Relaxed structures from a DFT study of OH adsorbed on bare Al(111)

They can include metastable forms and reference structures, such as a clean host or a free molecule. Learned potentials proposed many of the starting structures, and made any amorphous part.

The free adsorbate (1 H and 1 O atoms, net moment 1 μB), relaxed in r2SCAN+rVV10:
2
pbc="F F F"
O 0.486 -0.02 0.006
H -0.486 0.02 -0.006

A slab (64 Al, 1 H and 1 O atoms), relaxed in r2SCAN+rVV10 with the first 32 atoms held:
66
Lattice="11.281 0 0 -5.6405 9.7697 0 0 0 24" pbc="T T F"
Al 0 1.628 5
Al 2.82 1.628 5
Al 5.641 1.628 5
Al 8.461 1.628 5
Al -1.41 4.071 5
Al 1.41 4.071 5
Al 4.23 4.071 5
Al 7.051 4.071 5
Al -2.82 6.513 5
Al 0 6.513 5
Al 2.82 6.513 5
Al 5.641 6.513 5
Al -4.23 8.956 5
Al -1.41 8.956 5
Al 1.41 8.956 5
Al 4.23 8.956 5
Al 1.41 0.814 7.303
Al 4.23 0.814 7.303
Al 7.051 0.814 7.303
Al 9.871 0.814 7.303
Al 0 3.257 7.303
Al 2.82 3.257 7.303
Al 5.641 3.257 7.303
Al 8.461 3.257 7.303
Al -1.41 5.699 7.303
Al 1.41 5.699 7.303
Al 4.23 5.699 7.303
Al 7.051 5.699 7.303
Al -2.82 8.141 7.303
Al 0 8.141 7.303
Al 2.82 8.141 7.303
Al 5.641 8.141 7.303
Al 5.617 0.026 9.598
Al 8.451 0.027 9.591
Al 1.405 2.414 9.573
Al -1.416 2.467 9.615
Al 4.216 2.458 9.617
Al 7.033 2.478 9.621
Al -2.827 4.917 9.644
Al 0 4.921 9.63
Al 2.808 4.91 9.619
Al 5.63 4.909 9.637
Al -1.408 7.333 9.637
Al 4.216 7.324 9.626
Al 7.036 7.332 9.635
Al -2.828 9.765 9.624
Al 5.629 9.759 9.615
Al 1.398 7.322 9.705
Al 1.4 3.902 11.806
Al 1.393 9.102 11.849
Al -0.027 1.574 11.919
Al 2.824 1.573 11.941
Al 5.61 1.685 11.948
Al 8.457 1.689 11.935
Al -1.4 4.095 11.95
Al 4.189 4.089 11.949
Al 4.183 8.951 11.939
Al 7.039 4.116 11.968
Al -2.82 6.525 12.002
Al 5.608 6.525 11.991
Al -4.248 8.926 11.951
Al -1.391 8.96 11.978
Al -0.016 6.538 12.069
Al 2.812 6.535 12.053
O 1.407 6.349 13.349
H 1.41 6.894 14.149

A slab (64 Al, 1 H and 1 O atoms), relaxed in rev-vdW-DF2 with the first 32 atoms held:
66
Lattice="11.4311 0 0 -5.7155 9.8996 0 0 0 24.3192" pbc="T T F"
Al 0 1.65 5.066
Al 2.857 1.65 5.066
Al 5.716 1.65 5.066
Al 8.573 1.65 5.066
Al -1.429 4.125 5.066
Al 1.429 4.125 5.066
Al 4.286 4.125 5.066
Al 7.145 4.125 5.066
Al -2.857 6.6 5.066
Al 0 6.6 5.066
Al 2.857 6.6 5.066
Al 5.716 6.6 5.066
Al -4.286 9.075 5.066
Al -1.429 9.075 5.066
Al 1.429 9.075 5.066
Al 4.286 9.075 5.066
Al 1.429 0.825 7.4
Al 4.286 0.825 7.4
Al 7.145 0.825 7.4
Al 10.002 0.825 7.4
Al 0 3.3 7.4
Al 2.858 3.3 7.4
Al 5.716 3.3 7.4
Al 8.573 3.3 7.4
Al -1.429 5.775 7.4
Al 1.429 5.775 7.4
Al 4.286 5.775 7.4
Al 7.145 5.775 7.4
Al -2.857 8.249 7.4
Al 0 8.249 7.4
Al 2.858 8.249 7.4
Al 5.716 8.249 7.4
Al 1.448 2.44 9.72
Al -1.423 2.476 9.748
Al 4.296 2.459 9.74
Al 7.145 2.475 9.745
Al 5.735 4.95 9.741
Al -1.44 7.431 9.723
Al 4.327 7.426 9.721
Al 2.86 9.893 9.748
Al 2.865 4.946 9.777
Al -2.854 4.96 9.752
Al 0.017 4.961 9.788
Al -4.278 7.423 9.754
Al 1.428 7.405 9.788
Al -5.714 9.899 9.755
Al -2.852 9.892 9.754
Al -0.007 9.892 9.752
Al 0.015 1.627 12.136
Al 2.878 1.622 12.136
Al 5.731 1.63 12.121
Al 8.596 1.637 12.118
Al 1.443 3.997 12.075
Al -1.429 4.106 12.078
Al 4.322 4.105 12.072
Al 7.17 4.121 12.121
Al -2.868 6.594 12.142
Al -0.087 6.65 12.094
Al 5.75 6.596 12.137
Al 2.976 6.652 12.075
Al -4.277 9.069 12.123
Al -1.429 9.086 12.141
Al 1.445 9.085 12.078
Al 4.314 9.073 12.136
O 1.474 5.749 13.15
H 1.494 5.737 14.133

A slab (64 Al, 1 H and 1 O atoms), relaxed in vdW-DF2 with the first 32 atoms held:
66
Lattice="11.5698 0 0 -5.7849 10.0198 0 0 0 24.6144" pbc="T T F"
Al 0 1.67 5.128
Al 2.892 1.67 5.128
Al 5.785 1.67 5.128
Al 8.678 1.67 5.128
Al -1.446 4.175 5.128
Al 1.446 4.175 5.128
Al 4.338 4.175 5.128
Al 7.231 4.175 5.128
Al -2.892 6.68 5.128
Al 0 6.68 5.128
Al 2.892 6.68 5.128
Al 5.785 6.68 5.128
Al -4.338 9.185 5.128
Al -1.446 9.185 5.128
Al 1.446 9.185 5.128
Al 4.338 9.185 5.128
Al 1.446 0.835 7.49
Al 4.338 0.835 7.49
Al 7.231 0.835 7.49
Al 10.124 0.835 7.49
Al 0 3.34 7.49
Al 2.892 3.34 7.49
Al 5.785 3.34 7.49
Al 8.678 3.34 7.49
Al -1.446 5.845 7.49
Al 1.446 5.845 7.49
Al 4.338 5.845 7.49
Al 7.231 5.845 7.49
Al -2.892 8.349 7.49
Al 0 8.349 7.49
Al 2.892 8.349 7.49
Al 5.785 8.349 7.49
Al 4.382 2.465 9.81
Al 5.841 4.993 9.81
Al -1.494 7.543 9.798
Al 2.899 0.012 9.853
Al -1.386 2.49 9.928
Al 1.476 2.49 9.862
Al 7.297 2.467 9.854
Al -2.854 4.995 9.861
Al 0.035 5.007 9.914
Al 1.467 7.486 9.914
Al 4.367 7.497 9.862
Al 7.224 7.503 9.854
Al -5.773 10.012 9.893
Al 0.032 9.994 9.86
Al 2.935 9.975 9.928
Al 2.905 5.003 9.985
Al 4.562 4.046 12.122
Al -0.258 6.829 12.149
Al 5.918 1.566 12.242
Al 7.388 4.112 12.242
Al -3.002 6.687 12.232
Al -1.507 9.276 12.231
Al 8.785 1.608 12.339
Al 2.955 1.685 12.265
Al -1.327 4.185 12.322
Al 5.804 6.618 12.266
Al 1.498 9.076 12.322
Al -4.359 9.197 12.253
Al 0.069 1.658 12.394
Al 1.521 4.043 12.4
Al 3.044 6.681 12.4
Al 4.384 9.131 12.394
O 2.149 5.439 13.592
H 1.581 5.767 14.316

A slab (64 Al, 1 H and 1 O atoms), relaxed in RPBE with the first 32 atoms held:
66
Lattice="11.4942 0 0 -5.7471 9.9543 0 0 0 24.4536" pbc="T T F"
Al 0 1.659 5.095
Al 2.873 1.659 5.095
Al 5.748 1.659 5.095
Al 8.621 1.659 5.095
Al -1.437 4.148 5.095
Al 1.437 4.148 5.095
Al 4.31 4.148 5.095
Al 7.184 4.148 5.095
Al -2.873 6.636 5.095
Al 0 6.636 5.095
Al 2.873 6.636 5.095
Al 5.748 6.636 5.095
Al -4.31 9.125 5.095
Al -1.437 9.125 5.095
Al 1.437 9.125 5.095
Al 4.31 9.125 5.095
Al 1.437 0.829 7.441
Al 4.31 0.829 7.441
Al 7.184 0.829 7.441
Al 10.058 0.829 7.441
Al 0 3.319 7.441
Al 2.873 3.319 7.441
Al 5.748 3.319 7.441
Al 8.621 3.319 7.441
Al -1.437 5.807 7.441
Al 1.437 5.807 7.441
Al 4.31 5.807 7.441
Al 7.184 5.807 7.441
Al -2.873 8.295 7.441
Al 0 8.295 7.441
Al 2.873 8.295 7.441
Al 5.748 8.295 7.441
Al 0 0 9.797
Al -1.434 2.492 9.792
Al 1.45 2.462 9.772
Al 4.314 2.476 9.787
Al 7.18 2.491 9.79
Al -2.873 4.989 9.796
Al 0.015 4.989 9.835
Al 2.874 4.977 9.823
Al 5.76 4.981 9.787
Al 1.434 7.447 9.835
Al -4.306 7.466 9.798
Al -1.446 7.471 9.774
Al 4.34 7.468 9.772
Al -0.01 9.948 9.796
Al 2.872 9.95 9.792
Al -2.872 9.951 9.798
Al 1.444 4.035 12.139
Al -1.448 4.132 12.128
Al 4.338 4.132 12.122
Al 2.975 6.686 12.139
Al 1.445 9.143 12.128
Al 0.007 1.643 12.177
Al 2.885 1.638 12.179
Al 5.753 1.645 12.165
Al 8.633 1.652 12.162
Al 7.199 4.15 12.166
Al -2.887 6.634 12.186
Al 5.771 6.637 12.179
Al -0.081 6.683 12.157
Al -4.306 9.122 12.165
Al -1.442 9.138 12.185
Al 4.328 9.127 12.177
O 1.473 5.786 13.282
H 1.491 5.775 14.261

The free adsorbate (1 H and 1 O atoms, net moment 1 μB), relaxed in rev-vdW-DF2:
2
pbc="F F F"
O 0.492 -0.02 0.006
H -0.492 0.02 -0.006

The free adsorbate (1 H and 1 O atoms, net moment 1 μB), relaxed in vdW-DF2:
2
pbc="F F F"
O 0.491 -0.02 0.006
H -0.491 0.02 -0.006

The free adsorbate (1 H and 1 O atoms, net moment 1 μB), relaxed in RPBE:
2
pbc="F F F"
O 0.491 -0.02 0.006
H -0.491 0.02 -0.006
